Relaxed structures from a DFT study of atomic Mo adsorbed on Mo/Si-terminated tetragonal MoSi2(110)

They can include metastable forms and reference structures, such as a clean host or a free molecule. Learned potentials proposed many of the starting structures, and made any amorphous part.

A slab (Mo29Si56), relaxed in rev-vdW-DF2 with the first 42 atoms held:
85
Lattice="12.0174 0 0 -6.0044 10.4182 0 0 0 22.5" pbc="T T F"
Si 10.746 0.245 6
Mo 8.155 0.744 6
Si 5.564 1.243 6
Si 3.021 1.733 6
Mo 0.43 2.232 6
Si 9.857 2.732 6
Si 7.314 3.222 6
Mo 4.723 3.721 6
Si 2.132 4.22 6
Si -0.411 4.71 6
Mo -3.002 5.209 6
Si 6.424 5.708 6
Si 3.881 6.198 6
Mo 1.29 6.697 6
Si -1.301 7.197 6
Si -3.844 7.686 6
Mo 5.583 8.186 6
Si 2.992 8.685 6
Si 0.449 9.175 6
Mo -2.142 9.674 6
Si -4.733 10.173 6
Mo 0 0 8.274
Si 9.426 0.499 8.274
Si 6.884 0.989 8.274
Mo 4.293 1.488 8.274
Si 1.702 1.988 8.274
Si -0.841 2.477 8.274
Mo 8.585 2.977 8.274
Si 5.994 3.476 8.274
Si 3.451 3.966 8.274
Mo 0.86 4.465 8.274
Si -1.731 4.964 8.274
Si 7.744 5.454 8.274
Mo 5.153 5.953 8.274
Si 2.562 6.452 8.274
Si 0.019 6.942 8.274
Mo -2.572 7.441 8.274
Si 6.854 7.941 8.274
Si 4.312 8.431 8.274
Mo 1.721 8.93 8.274
Si -0.871 9.429 8.274
Si -3.413 9.919 8.274
Mo 8.149 0.747 10.522
Si 5.573 1.234 10.519
Mo 4.727 3.718 10.54
Mo -2.998 5.207 10.507
Mo 1.289 6.699 10.514
Mo 5.582 8.185 10.5
Mo -2.141 9.658 10.511
Si 10.739 0.24 10.564
Si 3.008 1.729 10.591
Mo 0.43 2.229 10.556
Si 9.856 2.73 10.572
Si 7.309 3.227 10.573
Si 2.126 4.214 10.584
Si -0.408 4.709 10.576
Si 6.43 5.708 10.56
Si 3.883 6.216 10.565
Si -1.297 7.193 10.558
Si -3.848 7.676 10.559
Si 2.989 8.692 10.564
Si 0.439 9.172 10.577
Si -4.73 10.164 10.57
Mo 8.57 2.986 12.715
Mo 5.188 5.998 12.71
Mo -2.567 7.431 12.707
Mo 1.705 8.941 12.716
Mo 5.986 10.366 12.71
Si 9.385 0.5 12.836
Si 6.876 0.995 12.835
Mo 4.251 1.511 12.762
Si 3.469 4.236 12.796
Mo 0.879 4.47 12.751
Si -1.75 4.972 12.808
Si 7.759 5.447 12.809
Si 0.022 6.921 12.809
Si 6.851 7.959 12.802
Si 4.317 8.412 12.81
Si -3.394 9.869 12.837
Si -0.885 2.474 12.873
Si 5.977 3.471 12.889
Si 2.502 6.52 12.851
Si -0.912 9.454 12.852
Si 1.492 1.878 13.006
Mo 3.138 2.684 14.504

A slab (Mo29Si56), relaxed in rev-vdW-DF2 with the first 42 atoms held:
85
Lattice="12.0174 0 0 -6.0044 10.4182 0 0 0 22.5" pbc="T T F"
Si 10.746 0.245 6
Mo 8.155 0.744 6
Si 5.564 1.243 6
Si 3.021 1.733 6
Mo 0.43 2.232 6
Si 9.857 2.732 6
Si 7.314 3.222 6
Mo 4.723 3.721 6
Si 2.132 4.22 6
Si -0.411 4.71 6
Mo -3.002 5.209 6
Si 6.424 5.708 6
Si 3.881 6.198 6
Mo 1.29 6.697 6
Si -1.301 7.197 6
Si -3.844 7.686 6
Mo 5.583 8.186 6
Si 2.992 8.685 6
Si 0.449 9.175 6
Mo -2.142 9.674 6
Si -4.733 10.173 6
Mo 0 0 8.274
Si 9.426 0.499 8.274
Si 6.884 0.989 8.274
Mo 4.293 1.488 8.274
Si 1.702 1.988 8.274
Si -0.841 2.477 8.274
Mo 8.585 2.977 8.274
Si 5.994 3.476 8.274
Si 3.451 3.966 8.274
Mo 0.86 4.465 8.274
Si -1.731 4.964 8.274
Si 7.744 5.454 8.274
Mo 5.153 5.953 8.274
Si 2.562 6.452 8.274
Si 0.019 6.942 8.274
Mo -2.572 7.441 8.274
Si 6.854 7.941 8.274
Si 4.312 8.431 8.274
Mo 1.721 8.93 8.274
Si -0.871 9.429 8.274
Si -3.413 9.919 8.274
Mo 8.153 0.743 10.518
Mo 0.427 2.229 10.517
Mo 4.723 3.723 10.502
Mo -3.001 5.214 10.527
Mo 1.3 6.691 10.506
Mo 5.574 8.182 10.507
Si 10.733 0.244 10.559
Si 5.558 1.24 10.584
Si 3.024 1.729 10.583
Si 9.857 2.731 10.57
Si 7.309 3.222 10.561
Si 2.134 4.215 10.559
Si -0.418 4.711 10.58
Si 6.433 5.705 10.579
Si 3.884 6.192 10.564
Si -1.283 7.198 10.557
Si -3.858 7.695 10.558
Si 3.001 8.678 10.557
Si 0.453 9.167 10.566
Mo -2.146 9.659 10.557
Si -4.74 10.168 10.567
Mo 8.582 2.987 12.712
Mo 0.869 4.466 12.713
Mo 5.15 5.934 12.716
Mo 1.74 8.908 12.704
Mo 5.985 10.408 12.706
Si 9.39 0.5 12.837
Si 6.937 1.011 12.842
Mo 4.291 1.487 12.753
Si 1.655 2.021 12.835
Si -0.821 2.47 12.826
Si 5.963 3.472 12.792
Si 3.48 3.95 12.797
Si 2.545 6.446 12.818
Si 0.052 6.924 12.825
Mo -2.564 7.468 12.789
Si 6.814 7.928 12.832
Si 4.338 8.406 12.828
Si -1.763 4.977 12.864
Si 7.79 5.46 12.869
Si -0.7 9.504 12.902
Si -3.545 10.046 12.902
Mo -2.271 8.989 14.606

A slab (Mo29Si56), relaxed in rev-vdW-DF2 with the first 42 atoms held:
85
Lattice="12.0174 0 0 -6.0044 10.4182 0 0 0 22.5" pbc="T T F"
Si 10.746 0.245 6
Mo 8.155 0.744 6
Si 5.564 1.243 6
Si 3.021 1.733 6
Mo 0.43 2.232 6
Si 9.857 2.732 6
Si 7.314 3.222 6
Mo 4.723 3.721 6
Si 2.132 4.22 6
Si -0.411 4.71 6
Mo -3.002 5.209 6
Si 6.424 5.708 6
Si 3.881 6.198 6
Mo 1.29 6.697 6
Si -1.301 7.197 6
Si -3.844 7.686 6
Mo 5.583 8.186 6
Si 2.992 8.685 6
Si 0.449 9.175 6
Mo -2.142 9.674 6
Si -4.733 10.173 6
Mo 0 0 8.274
Si 9.426 0.499 8.274
Si 6.884 0.989 8.274
Mo 4.293 1.488 8.274
Si 1.702 1.988 8.274
Si -0.841 2.477 8.274
Mo 8.585 2.977 8.274
Si 5.994 3.476 8.274
Si 3.451 3.966 8.274
Mo 0.86 4.465 8.274
Si -1.731 4.964 8.274
Si 7.744 5.454 8.274
Mo 5.153 5.953 8.274
Si 2.562 6.452 8.274
Si 0.019 6.942 8.274
Mo -2.572 7.441 8.274
Si 6.854 7.941 8.274
Si 4.312 8.431 8.274
Mo 1.721 8.93 8.274
Si -0.871 9.429 8.274
Si -3.413 9.919 8.274
Mo 8.155 0.759 10.498
Mo 0.429 2.235 10.516
Mo 4.728 3.721 10.541
Mo 9.013 5.209 10.516
Si 6.434 5.714 10.522
Mo 5.587 8.2 10.513
Mo -2.143 9.659 10.507
Si 10.742 0.26 10.556
Si 5.567 1.238 10.561
Si 3.02 1.712 10.569
Si 9.856 2.736 10.559
Si 7.305 3.226 10.575
Si 2.132 4.227 10.586
Si -0.408 4.709 10.578
Si 3.869 6.207 10.589
Mo 1.293 6.7 10.554
Si -1.299 7.192 10.569
Si -3.854 7.687 10.575
Si 2.994 8.697 10.569
Si 0.446 9.183 10.562
Si -4.733 10.17 10.564
Mo 12.001 0.008 12.704
Mo 4.312 1.419 12.718
Mo 8.586 2.997 12.712
Mo -2.592 7.422 12.713
Mo 1.712 9 12.715
Si 9.399 0.523 12.8
Si 6.905 1.036 12.804
Si -0.832 2.509 12.813
Si 3.375 3.701 12.8
Mo 0.884 4.453 12.75
Si -1.75 4.963 12.816
Si 7.728 5.464 12.823
Mo 5.098 5.948 12.759
Si 4.337 8.472 12.834
Si -0.899 9.383 12.815
Si -3.392 9.892 12.818
Si 1.627 1.943 12.852
Si 5.979 3.489 12.896
Si -0.021 6.942 12.869
Si 6.796 7.943 12.867
Si 2.414 6.639 12.997
Mo 3.618 5.276 14.503
